Relaxed structures from a DFT study of W on Ti's site in TiN (Fm-3m)

They can include metastable forms and reference structures, such as a clean host or a free molecule. Learned potentials proposed many of the starting structures, and made any amorphous part.

A periodic cell (N64Ti63W), relaxed in PBEsol:
128
Lattice="0 8.4076 8.4076 8.4076 0 8.4076 8.4076 8.4076 0" pbc="T T T"
W 0.002 0.052 0.049
Ti 2.077 2.085 0.007
Ti 6.293 6.297 0.005
Ti 2.077 0.009 2.083
N 2.101 2.105 2.103
N 4.2 4.204 2.102
N 6.305 6.309 2.1
Ti 8.406 6.308 2.099
N 8.404 8.395 2.166
N 4.2 2.104 4.202
N 2.101 4.204 4.202
Ti 4.201 4.207 4.205
N 6.302 4.205 4.203
Ti 8.405 4.21 4.208
N 4.202 6.306 4.203
Ti 6.307 6.31 4.201
N 8.405 6.304 4.203
Ti 10.504 6.31 4.201
Ti 4.198 8.407 4.212
N 6.3 8.409 4.2
Ti 8.405 8.401 4.226
N 10.511 8.409 4.199
Ti 12.614 8.407 4.213
Ti 6.306 10.506 4.201
N 8.405 10.513 4.197
Ti 10.504 10.506 4.202
Ti 6.294 0.007 6.295
N 6.305 2.102 6.307
Ti 8.406 2.1 6.306
N 4.202 4.205 6.304
Ti 6.308 4.203 6.308
N 8.405 4.204 6.302
Ti 10.503 4.203 6.308
N 2.097 6.309 6.307
Ti 4.202 6.309 6.307
N 6.306 6.307 6.305
Ti 8.405 6.303 6.301
N 10.505 6.308 6.305
Ti 12.609 6.309 6.307
N 4.201 8.409 6.303
Ti 6.293 8.409 6.307
N 8.406 8.415 6.303
Ti 10.519 8.408 6.307
N 12.61 8.409 6.304
Ti 4.203 10.508 6.307
N 6.306 10.507 6.305
Ti 8.405 10.527 6.311
N 10.505 10.507 6.305
Ti 12.608 10.508 6.306
Ti 6.305 12.609 6.306
N 8.405 12.613 6.306
Ti 10.506 12.609 6.306
N 8.404 2.17 8.394
Ti 4.197 4.214 8.404
N 6.3 4.202 8.407
Ti 8.405 4.228 8.399
N 10.511 4.202 8.407
Ti 12.614 4.215 8.404
N 4.201 6.306 8.407
Ti 6.292 6.309 8.407
N 8.406 6.305 8.413
Ti 10.52 6.31 8.407
N 12.61 6.306 8.407
N 2.134 8.397 8.396
Ti 4.224 8.399 8.397
N 6.306 8.416 8.414
Ti 8.405 8.399 8.398
N 10.504 8.416 8.414
Ti 12.587 8.399 8.397
N 14.682 8.398 8.396
N 4.193 10.511 8.407
Ti 6.303 10.523 8.406
N 8.406 10.504 8.414
Ti 10.509 10.523 8.406
N 12.618 10.511 8.407
Ti 14.732 10.494 8.415
N 6.305 12.615 8.407
Ti 8.405 12.594 8.398
N 10.506 12.615 8.407
N 8.405 14.714 8.4
Ti 10.516 14.706 8.413
Ti 8.406 2.074 10.48
Ti 6.307 4.203 10.504
N 8.405 4.2 10.511
Ti 10.504 4.204 10.504
Ti 4.203 6.308 10.506
N 6.306 6.307 10.505
Ti 8.405 6.313 10.525
N 10.505 6.307 10.505
Ti 12.608 6.308 10.506
N 4.193 8.409 10.509
Ti 6.303 8.408 10.522
N 8.406 8.416 10.502
Ti 10.509 8.408 10.521
N 12.617 8.409 10.509
Ti 14.732 8.416 10.493
Ti 4.205 10.509 10.507
N 6.306 10.507 10.505
Ti 8.405 10.52 10.518
N 10.505 10.507 10.505
Ti 12.606 10.509 10.507
N 14.71 10.512 10.51
Ti 6.303 12.608 10.508
N 8.405 12.619 10.507
Ti 10.508 12.608 10.508
N 12.611 12.612 10.51
N 10.506 14.717 10.508
Ti 8.406 4.216 12.622
Ti 6.305 6.308 12.607
N 8.405 6.308 12.611
Ti 10.506 6.308 12.607
N 6.305 8.409 12.613
Ti 8.405 8.4 12.592
N 10.506 8.409 12.614
Ti 6.302 10.51 12.606
N 8.405 10.509 12.617
Ti 10.509 10.51 12.606
N 12.611 10.512 12.61
N 10.508 12.613 12.611
Ti 12.609 12.615 12.613
N 14.71 12.612 12.61
N 12.608 14.713 12.61
Ti 8.405 6.29 14.696
N 8.405 8.401 14.711
Ti 10.515 8.415 14.704
N 10.506 10.51 14.715
N 12.608 12.612 14.711
N 14.714 14.717 14.715
